Relaxed structures from a DFT study of Al(dmap)Cl adsorbed on Al-terminated θ-CuAl2(001)

They can include metastable forms and reference structures, such as a clean host or a free molecule. Learned potentials proposed many of the starting structures, and made any amorphous part.

A slab (Al65C5ClCu24H12NO), relaxed in rev-vdW-DF2 with the first 48 atoms held:
109
Lattice="12.0884 0 0 0 12.0884 0 0 0 27.5" pbc="T T F"
Al 3.979 0.957 6
Al 10.023 0.957 6
Al 0.957 2.065 6
Al 7.001 2.065 6
Al 5.088 3.979 6
Al 11.132 3.979 6
Al 2.065 5.088 6
Al 8.11 5.088 6
Al 3.979 7.001 6
Al 10.023 7.001 6
Al 0.957 8.11 6
Al 7.001 8.11 6
Al 5.088 10.023 6
Al 11.132 10.023 6
Al 2.065 11.132 6
Al 8.11 11.132 6
Cu 0 0 7.218
Cu 6.044 0 7.218
Cu 3.022 3.022 7.218
Cu 9.066 3.022 7.218
Cu 0 6.044 7.218
Cu 6.044 6.044 7.218
Cu 3.022 9.066 7.218
Cu 9.066 9.066 7.218
Al 2.065 0.957 8.435
Al 8.11 0.957 8.435
Al 5.088 2.065 8.435
Al 11.132 2.065 8.435
Al 0.957 3.979 8.435
Al 7.001 3.979 8.435
Al 3.979 5.088 8.435
Al 10.023 5.088 8.435
Al 2.065 7.001 8.435
Al 8.11 7.001 8.435
Al 5.088 8.11 8.435
Al 11.132 8.11 8.435
Al 0.957 10.023 8.435
Al 7.001 10.023 8.435
Al 3.979 11.132 8.435
Al 10.023 11.132 8.435
Cu 0 0 9.653
Cu 6.044 0 9.653
Cu 3.022 3.022 9.653
Cu 9.066 3.022 9.653
Cu 0 6.044 9.653
Cu 6.044 6.044 9.653
Cu 3.022 9.066 9.653
Cu 9.066 9.066 9.653
Al 3.953 0.939 10.775
Al 6.976 2.081 10.798
Al 5.08 3.979 10.829
Al 11.134 3.956 10.791
Al 2.068 5.115 10.813
Al 8.112 5.11 10.831
Al 3.962 7.015 10.828
Al 10.017 6.993 10.816
Al 0.947 8.12 10.785
Al 6.99 8.126 10.816
Al 5.092 10.026 10.82
Al 11.171 10.025 10.835
Al 8.149 11.181 10.779
Al 10.082 1 10.907
Al 0.941 2.056 10.857
Al 2.056 11.137 10.865
Cu 6.063 0.009 12.093
Cu 2.994 3.08 12.12
Cu 9.014 3.053 12.119
Cu 12.083 6.035 12.09
Cu 6.036 6.055 12.138
Cu 3.022 9.108 12.146
Cu 9.08 9.067 12.11
Cu 0.078 0.02 12.214
Al 0.806 3.902 13.025
Al 8.083 0.98 13.108
Al 5.034 2.033 13.124
Al 6.88 3.913 13.088
Al 10.024 5.099 13.124
Al 3.881 5.215 13.088
Al 8.165 6.962 13.098
Al 1.999 7.067 13.145
Al 11.196 8.126 13.067
Al 5.146 8.177 13.099
Al 7.011 10.03 13.096
Al 3.971 11.225 13.07
Al 9.926 11.185 13.056
Al 2.198 1.054 13.227
Al 0.982 9.973 13.273
Al 10.897 2.126 13.404
Al 11.922 0.184 14.819
O 0.797 10.668 15.02
Cl 1.665 1.448 15.638
H 2.588 8.814 15.893
H 10.198 10.017 15.983
H 0.147 9.095 16.187
H 9.186 11.469 16.17
C 0.808 9.98 16.285
C 2.214 9.53 16.64
C 9.997 10.886 16.626
H 2.894 10.394 16.667
N 11.208 11.738 16.737
H 10.102 1.413 17.066
C 0.249 10.962 17.319
C 10.893 0.836 17.564
H 2.222 9.033 17.623
H 9.693 10.539 17.629
H 1.033 11.682 17.593
H 11.786 1.465 17.657
H 12.008 10.43 18.23
H 10.548 0.525 18.565

A slab (Al65C5ClCu24H12NO), relaxed in rev-vdW-DF2 with the first 48 atoms held:
109
Lattice="12.0884 0 0 0 12.0884 0 0 0 27.5" pbc="T T F"
Al 3.979 0.957 6
Al 10.023 0.957 6
Al 0.957 2.065 6
Al 7.001 2.065 6
Al 5.088 3.979 6
Al 11.132 3.979 6
Al 2.065 5.088 6
Al 8.11 5.088 6
Al 3.979 7.001 6
Al 10.023 7.001 6
Al 0.957 8.11 6
Al 7.001 8.11 6
Al 5.088 10.023 6
Al 11.132 10.023 6
Al 2.065 11.132 6
Al 8.11 11.132 6
Cu 0 0 7.218
Cu 6.044 0 7.218
Cu 3.022 3.022 7.218
Cu 9.066 3.022 7.218
Cu 0 6.044 7.218
Cu 6.044 6.044 7.218
Cu 3.022 9.066 7.218
Cu 9.066 9.066 7.218
Al 2.065 0.957 8.435
Al 8.11 0.957 8.435
Al 5.088 2.065 8.435
Al 11.132 2.065 8.435
Al 0.957 3.979 8.435
Al 7.001 3.979 8.435
Al 3.979 5.088 8.435
Al 10.023 5.088 8.435
Al 2.065 7.001 8.435
Al 8.11 7.001 8.435
Al 5.088 8.11 8.435
Al 11.132 8.11 8.435
Al 0.957 10.023 8.435
Al 7.001 10.023 8.435
Al 3.979 11.132 8.435
Al 10.023 11.132 8.435
Cu 0 0 9.653
Cu 6.044 0 9.653
Cu 3.022 3.022 9.653
Cu 9.066 3.022 9.653
Cu 0 6.044 9.653
Cu 6.044 6.044 9.653
Cu 3.022 9.066 9.653
Cu 9.066 9.066 9.653
Al 3.967 0.943 10.803
Al 10.023 0.947 10.826
Al 0.941 2.101 10.803
Al 6.987 2.082 10.82
Al 5.087 3.981 10.839
Al 11.138 3.988 10.82
Al 2.065 5.114 10.798
Al 8.116 5.099 10.811
Al 3.946 7 10.811
Al 10.015 6.996 10.827
Al 6.998 8.116 10.812
Al 5.102 10.006 10.805
Al 11.178 9.999 10.773
Al 2.065 11.123 10.821
Al 8.134 11.138 10.813
Al 0.993 8.096 10.884
Cu 0.017 0.023 12.129
Cu 6.067 0.002 12.117
Cu 9.065 3.015 12.125
Cu 3.025 3.056 12.122
Cu 6.02 6.042 12.129
Cu 12.069 6.069 12.11
Cu 9.086 9.052 12.122
Cu 2.99 9.064 12.159
Al 2.139 0.957 13.038
Al 3.825 5.239 13.048
Al 11.275 8.277 13.027
Al 8.184 0.889 13.087
Al 5.119 2.093 13.103
Al 11.194 2.152 13.083
Al 0.957 4.031 13.134
Al 6.975 3.951 13.11
Al 9.987 5.112 13.116
Al 8.127 6.962 13.106
Al 5.131 8.161 13.06
Al 7.002 10.001 13.108
Al 10.049 11.119 13.109
Al 3.988 11.167 13.067
Al 1.891 7.076 13.427
Al 1.081 10.25 13.353
O 1.125 10.117 15.247
Al 0.901 8.275 15.486
H 0.906 0.703 15.736
H 3.747 9.189 15.67
H 2.772 11.178 15.915
H 3.871 7.507 16.229
C 1.771 10.886 16.289
C 3.642 8.533 16.545
C 0.968 0.042 16.614
Cl 11.19 7.92 16.673
H 12.033 11.858 16.914
N 2.252 8.58 17.064
H 4.353 8.849 17.328
H 1.445 0.606 17.43
C 1.894 9.958 17.499
H 2.32 6.611 17.815
H 0.919 9.89 18.006
C 2.117 7.625 18.186
H 2.642 10.344 18.215
H 1.093 7.662 18.574
H 2.836 7.869 18.985

A slab (Al65C5ClCu24H12NO), relaxed in rev-vdW-DF2 with the first 48 atoms held:
109
Lattice="12.0884 0 0 0 12.0884 0 0 0 27.5" pbc="T T F"
Al 3.979 0.957 6
Al 10.023 0.957 6
Al 0.957 2.065 6
Al 7.001 2.065 6
Al 5.088 3.979 6
Al 11.132 3.979 6
Al 2.065 5.088 6
Al 8.11 5.088 6
Al 3.979 7.001 6
Al 10.023 7.001 6
Al 0.957 8.11 6
Al 7.001 8.11 6
Al 5.088 10.023 6
Al 11.132 10.023 6
Al 2.065 11.132 6
Al 8.11 11.132 6
Cu 0 0 7.218
Cu 6.044 0 7.218
Cu 3.022 3.022 7.218
Cu 9.066 3.022 7.218
Cu 0 6.044 7.218
Cu 6.044 6.044 7.218
Cu 3.022 9.066 7.218
Cu 9.066 9.066 7.218
Al 2.065 0.957 8.435
Al 8.11 0.957 8.435
Al 5.088 2.065 8.435
Al 11.132 2.065 8.435
Al 0.957 3.979 8.435
Al 7.001 3.979 8.435
Al 3.979 5.088 8.435
Al 10.023 5.088 8.435
Al 2.065 7.001 8.435
Al 8.11 7.001 8.435
Al 5.088 8.11 8.435
Al 11.132 8.11 8.435
Al 0.957 10.023 8.435
Al 7.001 10.023 8.435
Al 3.979 11.132 8.435
Al 10.023 11.132 8.435
Cu 0 0 9.653
Cu 6.044 0 9.653
Cu 3.022 3.022 9.653
Cu 9.066 3.022 9.653
Cu 0 6.044 9.653
Cu 6.044 6.044 9.653
Cu 3.022 9.066 9.653
Cu 9.066 9.066 9.653
Al 3.972 0.931 10.812
Al 9.984 0.915 10.799
Al 0.939 2.082 10.82
Al 6.983 2.075 10.802
Al 5.107 3.978 10.8
Al 11.136 3.975 10.831
Al 2.107 5.127 10.802
Al 8.116 5.107 10.811
Al 10.003 6.99 10.82
Al 4.027 7.053 10.849
Al 0.954 8.131 10.802
Al 11.14 10.004 10.8
Al 2.083 11.131 10.8
Al 8.064 11.086 10.837
Al 6.984 8.131 10.924
Al 5.098 10.018 10.941
Cu 12.077 0.003 12.105
Cu 3.017 3.012 12.114
Cu 9.069 3.011 12.111
Cu 12.086 6.041 12.115
Cu 6.059 6.07 12.142
Cu 9.063 9.031 12.134
Cu 3.047 9.082 12.148
Cu 6.021 12.079 12.14
Al 2.151 0.841 13.011
Al 8.142 0.965 13.088
Al 5.136 2.124 13.083
Al 11.165 2.098 13.095
Al 0.926 3.946 13.099
Al 7.015 3.984 13.127
Al 3.956 5.037 13.103
Al 9.932 5.165 13.057
Al 2.033 6.965 13.091
Al 11.188 8.145 13.103
Al 0.958 10.034 13.126
Al 10.059 11.139 13.103
Al 8.091 7.01 13.326
Al 7.42 10.39 13.429
Al 3.983 11.11 13.365
Al 4.658 7.653 13.498
Al 5.826 9.268 15.103
O 4.481 10.667 15.142
Cl 7.738 7.358 15.584
H 3.378 1.12 15.691
H 5.592 0.083 16.049
C 4.684 11.566 16.253
C 3.506 0.401 16.511
H 2.574 11.912 16.61
H 7.45 11.154 16.867
H 8.091 9.523 17.178
N 5.976 9.647 17.162
H 3.677 0.969 17.438
C 4.903 10.645 17.445
C 7.31 10.24 17.458
H 3.967 10.09 17.612
H 4.824 7.965 17.739
H 6.59 7.747 17.869
C 5.767 8.452 18.02
H 5.15 11.208 18.361
H 7.38 10.476 18.534
H 5.726 8.757 19.08

A slab (Al65C5ClCu24H12NO), relaxed in rev-vdW-DF2 with the first 48 atoms held:
109
Lattice="12.0884 0 0 0 12.0884 0 0 0 27.5" pbc="T T F"
Al 3.979 0.957 6
Al 10.023 0.957 6
Al 0.957 2.065 6
Al 7.001 2.065 6
Al 5.088 3.979 6
Al 11.132 3.979 6
Al 2.065 5.088 6
Al 8.11 5.088 6
Al 3.979 7.001 6
Al 10.023 7.001 6
Al 0.957 8.11 6
Al 7.001 8.11 6
Al 5.088 10.023 6
Al 11.132 10.023 6
Al 2.065 11.132 6
Al 8.11 11.132 6
Cu 0 0 7.218
Cu 6.044 0 7.218
Cu 3.022 3.022 7.218
Cu 9.066 3.022 7.218
Cu 0 6.044 7.218
Cu 6.044 6.044 7.218
Cu 3.022 9.066 7.218
Cu 9.066 9.066 7.218
Al 2.065 0.957 8.435
Al 8.11 0.957 8.435
Al 5.088 2.065 8.435
Al 11.132 2.065 8.435
Al 0.957 3.979 8.435
Al 7.001 3.979 8.435
Al 3.979 5.088 8.435
Al 10.023 5.088 8.435
Al 2.065 7.001 8.435
Al 8.11 7.001 8.435
Al 5.088 8.11 8.435
Al 11.132 8.11 8.435
Al 0.957 10.023 8.435
Al 7.001 10.023 8.435
Al 3.979 11.132 8.435
Al 10.023 11.132 8.435
Cu 0 0 9.653
Cu 6.044 0 9.653
Cu 3.022 3.022 9.653
Cu 9.066 3.022 9.653
Cu 0 6.044 9.653
Cu 6.044 6.044 9.653
Cu 3.022 9.066 9.653
Cu 9.066 9.066 9.653
Al 3.966 0.939 10.813
Al 10.012 0.927 10.799
Al 0.952 2.059 10.816
Al 7.001 2.069 10.835
Al 11.149 3.95 10.8
Al 5.107 3.966 10.814
Al 2.081 5.094 10.82
Al 8.136 5.097 10.803
Al 3.97 6.992 10.825
Al 10.036 7.004 10.82
Al 0.911 8.121 10.809
Al 6.995 8.135 10.814
Al 5.1 10.021 10.813
Al 2.067 11.132 10.821
Al 8.128 11.133 10.801
Al 11.106 10.012 10.873
Cu 6.044 0.012 12.116
Cu 3.029 3.012 12.119
Cu 9.065 2.994 12.123
Cu 0.017 6.01 12.108
Cu 6.046 6.058 12.125
Cu 3.022 9.055 12.125
Cu 9.095 9.069 12.149
Cu 12.073 12.052 12.14
Al 8.224 0.814 13.043
Al 8.16 6.922 13.042
Al 0.858 9.863 13.008
Al 2.094 0.917 13.109
Al 5.13 2.111 13.097
Al 11.165 2.066 13.086
Al 0.941 3.92 13.107
Al 6.987 3.967 13.112
Al 10.032 5.03 13.119
Al 3.96 5.105 13.107
Al 2.098 6.949 13.101
Al 5.149 8.183 13.094
Al 7.014 10.05 13.119
Al 3.956 11.155 13.111
Al 10.911 7.745 13.353
Al 10.095 11.075 13.376
O 10.49 10.698 15.215
Al 11.377 9.083 15.446
H 8.373 8.977 15.694
H 9.912 1.217 15.844
H 8.648 11.201 16.015
H 8.824 7.332 16.192
C 9.709 11.208 16.329
C 8.716 8.367 16.542
Cl 1.1 9.378 16.624
C 10.13 0.535 16.679
H 11.209 0.57 16.891
N 10.029 8.851 17.035
H 7.967 8.412 17.351
C 9.928 10.256 17.511
H 9.578 0.891 17.563
H 10.627 6.947 17.715
H 10.882 10.497 18.005
C 10.499 7.96 18.12
H 9.111 10.358 18.248
H 11.464 8.318 18.495
H 9.76 7.932 18.938

A slab (Al65C5ClCu24H12NO), relaxed in rev-vdW-DF2 with the first 48 atoms held:
109
Lattice="12.0884 0 0 0 12.0884 0 0 0 27.5" pbc="T T F"
Al 3.979 0.957 6
Al 10.023 0.957 6
Al 0.957 2.065 6
Al 7.001 2.065 6
Al 5.088 3.979 6
Al 11.132 3.979 6
Al 2.065 5.088 6
Al 8.11 5.088 6
Al 3.979 7.001 6
Al 10.023 7.001 6
Al 0.957 8.11 6
Al 7.001 8.11 6
Al 5.088 10.023 6
Al 11.132 10.023 6
Al 2.065 11.132 6
Al 8.11 11.132 6
Cu 0 0 7.218
Cu 6.044 0 7.218
Cu 3.022 3.022 7.218
Cu 9.066 3.022 7.218
Cu 0 6.044 7.218
Cu 6.044 6.044 7.218
Cu 3.022 9.066 7.218
Cu 9.066 9.066 7.218
Al 2.065 0.957 8.435
Al 8.11 0.957 8.435
Al 5.088 2.065 8.435
Al 11.132 2.065 8.435
Al 0.957 3.979 8.435
Al 7.001 3.979 8.435
Al 3.979 5.088 8.435
Al 10.023 5.088 8.435
Al 2.065 7.001 8.435
Al 8.11 7.001 8.435
Al 5.088 8.11 8.435
Al 11.132 8.11 8.435
Al 0.957 10.023 8.435
Al 7.001 10.023 8.435
Al 3.979 11.132 8.435
Al 10.023 11.132 8.435
Cu 0 0 9.653
Cu 6.044 0 9.653
Cu 3.022 3.022 9.653
Cu 9.066 3.022 9.653
Cu 0 6.044 9.653
Cu 6.044 6.044 9.653
Cu 3.022 9.066 9.653
Cu 9.066 9.066 9.653
Al 3.943 0.945 10.796
Al 10.006 0.949 10.837
Al 0.902 2.106 10.77
Al 5.115 3.956 10.788
Al 2.063 5.098 10.819
Al 8.152 5.068 10.847
Al 3.964 6.994 10.822
Al 10.016 6.985 10.792
Al 0.944 8.116 10.824
Al 6.999 8.128 10.814
Al 5.096 10.023 10.832
Al 11.13 10.011 10.82
Al 2.052 11.139 10.821
Al 8.119 11.144 10.774
Al 7.03 2.046 10.891
Al 11.075 3.992 10.888
Cu 5.994 0.016 12.133
Cu 2.983 3.041 12.089
Cu 12.083 6.045 12.132
Cu 6.049 6.093 12.109
Cu 9.065 9.038 12.097
Cu 3.022 9.068 12.135
Cu 12.049 12.069 12.125
Cu 9.067 2.917 12.222
Al 8.224 6.904 13.033
Al 2.011 0.994 13.099
Al 5.027 2.116 13.069
Al 0.882 3.92 13.062
Al 6.878 4.006 13.078
Al 3.98 5.098 13.102
Al 2.119 6.954 13.103
Al 11.126 8.111 13.121
Al 5.171 8.215 13.094
Al 0.9 9.964 13.1
Al 7.048 10.07 13.13
Al 3.864 11.21 13.085
Al 9.903 11.16 13.056
Al 11.198 1.992 13.248
Al 7.973 0.845 13.321
Al 10.144 5.067 13.393
Al 8.986 3.173 14.819
O 7.914 1.638 15.029
Cl 10.836 1.901 15.68
H 6.43 11.579 15.841
H 6.11 1.936 15.98
H 6.296 4.14 16.008
C 7.109 1.51 16.211
H 7.415 5.514 16.158
C 6.955 0.058 16.624
C 7.083 4.581 16.634
N 8.239 3.653 16.741
H 7.94 11.686 16.791
H 9.606 5.213 17.123
C 7.809 2.338 17.291
H 6.362 12.074 17.549
H 8.716 1.804 17.612
C 9.271 4.281 17.599
H 6.684 4.795 17.64
H 10.128 3.606 17.699
H 7.151 2.484 18.167
H 8.852 4.507 18.595
